Relaxed surfaces of FeVO4 (C2/m)

Miller indices refer to the conventional cell with roughly a = 12.2 Å, b = 3.7 Å, c = 6.5 Å, beta = 107.0°. A slab's termination, or an adsorbate's site, needn't be the most stable one. Unless it was free, the lattice is the bulk crystal's, which may come from another functional.

A (001) slab (8 Fe, 32 O and 8 V atoms), relaxed in r2SCAN+U:
48
Lattice="6.3138 0 0 2.1283 7.0318 0 0 0 25.2919" pbc="T T F"
O 1.216 3.467 7.218
O 2.28 6.983 7.218
O 4.64 2.429 7.289
O 5.704 5.945 7.289
O 2.602 1.127 7.506
O 3.666 4.643 7.506
Fe 4.59 0.525 7.612
Fe 5.654 4.041 7.612
V 2.734 3.006 7.81
V 3.798 6.522 7.81
O 4.745 0.481 9.547
O 2.628 3.037 9.457
O 5.809 3.996 9.547
O 3.692 6.553 9.457
V 4.671 0.511 11.197
V 5.735 4.027 11.197
O 4.812 2.379 11.414
Fe 2.826 2.98 11.404
O 5.876 5.895 11.414
Fe 3.89 6.496 11.404
O 6.218 0.037 11.715
O 2.747 1.084 11.705
O 7.283 3.553 11.715
O 3.811 4.6 11.705
O 4.547 0.546 13.577
O 2.769 3.015 13.587
O 5.611 4.062 13.577
O 3.833 6.531 13.587
Fe 2.69 1.119 13.888
O 0.704 1.72 13.878
Fe 3.754 4.635 13.888
O 1.768 5.236 13.878
V 6.095 0.072 14.095
V 7.159 3.588 14.095
O 6.02 0.103 15.745
O 7.084 3.618 15.745
O 2.888 1.062 15.835
O 3.952 4.578 15.835
V 2.782 1.093 17.482
V 3.846 4.609 17.482
Fe 6.176 0.058 17.68
Fe 7.24 3.574 17.68
O 2.914 2.972 17.786
O 3.978 6.487 17.786
O 0.876 1.67 18.003
O 1.94 5.186 18.003
O 4.299 0.632 18.074
O 5.364 4.148 18.074
